Relaxed point defects in AuAlGa (F-43m)

Each is one defect in a periodic cell, named by the atoms that it adds and removes. Nearby atoms may have rearranged, and its site needn't be the most stable one. Unless it was free, the lattice is the bulk crystal's, which may come from another functional.

One interstitial H atom (Al16Au16Ga16H), relaxed in r2SCAN with the lattice free:
49
Lattice="6.0342 -6.0334 -6.0511 6.0324 6.0324 6.0502 6.0334 -6.0342 6.0511" pbc="T T T"
Al 7.439 -4.633 -4.377
Al 7.552 -7.541 -1.513
Al 4.531 -4.52 -1.513
Ga 7.543 -4.529 -1.494
Au 9.06 -9.04 -0.004
Au 3.032 -3.012 -0.004
Au 9.053 -3.019 -0.008
Au 12.01 -0.062 0.003
Ga 10.561 -10.553 1.501
Ga 7.551 -7.538 1.504
Al 10.574 -7.532 1.501
Ga 13.582 -7.521 1.52
Ga 4.534 -4.521 1.504
Al 7.546 -4.526 1.464
Ga 10.57 -4.524 1.505
Ga 1.519 -1.511 1.501
Al 4.54 -1.498 1.501
Ga 7.548 -1.502 1.505
Al 10.543 -1.53 1.529
Ga 4.552 1.51 1.52
Au 12.068 -9.036 3.027
Au 9.078 -6.039 3.015
Au 6.033 -2.994 3.015
Au 12.088 -3.015 3.013
Au 3.036 -0.004 3.026
Au 9.057 0.015 3.013
Ga 7.388 -4.685 4.334
Ga 10.574 -7.536 4.541
Al 13.58 -7.533 4.532
Al 10.598 -4.524 4.516
Ga 13.577 -4.52 4.535
Al 16.578 -4.523 4.54
Ga 4.536 -1.498 4.541
Al 7.548 -1.474 4.516
Ga 10.575 -1.497 4.509
Al 4.539 1.508 4.532
Ga 7.553 1.505 4.535
Al 7.549 4.506 4.54
Au 12.081 -6.027 6.045
H 7.856 -4.216 6.018
Au 9.111 -2.961 6.044
Au 6.045 0.009 6.045
Au 12.062 -0.01 6.042
Al 13.577 -4.517 7.555
Al 10.578 -1.494 7.574
Al 7.555 1.505 7.555
Au 12.083 -3.015 9.073
Au 9.057 0.011 9.073
Ga 10.543 -1.529 10.559
